Relaxed surfaces of SrCdSnGeO6 (R3)

Miller indices refer to the conventional cell with roughly a = 5.3 Å, c = 15.6 Å. A slab's termination, or an adsorbate's site, needn't be the most stable one. Unless it was free, the lattice is the bulk crystal's, which may come from another functional.

A (0001) slab (3 Cd, 3 Ge, 18 O, 3 Sn and 3 Sr atoms), relaxed in r2SCAN with the first 10 atoms held:
30
Lattice="5.3714 0 0 -2.6857 4.6518 0 0 0 29.8933" pbc="T T F"
Sr 0 3.101 12.877
O 1.474 0.257 13.827
O 4.412 1.148 13.827
O 2.172 3.247 13.827
Sn 2.686 1.551 14.822
Ge 0 0 15.045
O 3.741 0.183 16.061
O 0.974 1.321 16.061
O 3.342 3.148 16.061
Cd 0 3.101 17.016
Sr 0 0 7.911
O 2.192 0.106 8.619
O 4.183 1.846 8.619
O 1.681 2.7 8.619
Sn 0 3.101 9.681
Ge 2.686 1.551 9.772
O 3.37 0.065 10.851
O 1.057 1.7 10.851
O 3.63 2.887 10.851
Cd 0 0 11.859
Sr 2.686 1.551 18.043
O -0.532 1.677 19.026
O 1.5 3.353 19.026
O -0.968 4.274 19.026
Sn 0 0 20.117
Ge 0 3.101 20.198
O 0.63 1.635 21.247
O -1.584 3.288 21.247
O 0.954 4.38 21.247
Cd 2.686 1.551 21.715

A (10-17) slab (6 Cd, 6 Ge, 36 O, 6 Sn and 6 Sr atoms), relaxed in r2SCAN with the first 26 atoms held:
60
Lattice="5.3714 0 0 -2.6857 12.0256 0 0 0 27.8869" pbc="T T F"
O 0.974 6.012 11.705
O 1.726 1.007 11.793
Sr 0 10.861 11.81
Cd 2.686 9.014 12.079
O 4.159 1.811 12.176
O 3.741 7.038 12.195
Sn 2.686 5.271 12.724
O 2.172 3.311 12.892
O 0.657 8.561 12.921
Ge 0 6.766 13.191
O -1.712 10.21 13.708
Sr 0 3.034 13.812
O -0.96 5.206 13.796
Cd 2.686 1.187 14.082
O 1.474 6.009 14.179
O 1.055 11.237 14.198
Sn 0 9.469 14.727
O 0.657 0.734 14.924
O -0.514 7.51 14.895
Ge 2.686 10.965 15.193
O 3.659 2.383 15.711
Sr 2.686 7.232 15.815
O 1.726 9.405 15.798
Cd 0 5.386 16.085
O 1.055 3.41 16.2
O -1.212 10.208 16.182
O -1.79 9.254 7.94
O 1.041 10.428 8.248
Cd 2.731 0.258 8.529
O 0.652 0.01 8.888
O -0.214 6.738 8.945
Sn -0.079 8.759 8.904
Ge 2.668 10.244 9.228
Sr 2.729 6.658 9.627
O 3.611 1.814 9.703
O 1.67 8.733 9.959
O 1.054 2.872 10.224
Cd -0.012 4.766 10.217
O -1.247 9.551 10.358
Sn -0.004 1.103 10.612
O 2.117 11.165 10.844
O 3.292 4.387 10.86
Ge 2.673 2.551 11.205
Sn -0.011 1.673 16.73
O 3.361 4.953 16.99
O 2.167 11.693 17.006
Ge 2.676 3.158 17.291
O 1.005 6.658 17.569
O 1.694 1.603 17.834
Sr -0.08 11.436 17.883
Cd 2.417 9.42 17.98
O -1.632 7.706 18.077
O 4.194 2.453 18.205
Sn 2.698 5.987 18.772
O 0.436 9.213 18.901
O 2.138 4.031 18.98
Ge 0.09 7.425 18.977
Sr -0.056 3.805 19.738
O -0.89 6.002 19.737
O 1.501 6.94 20.059
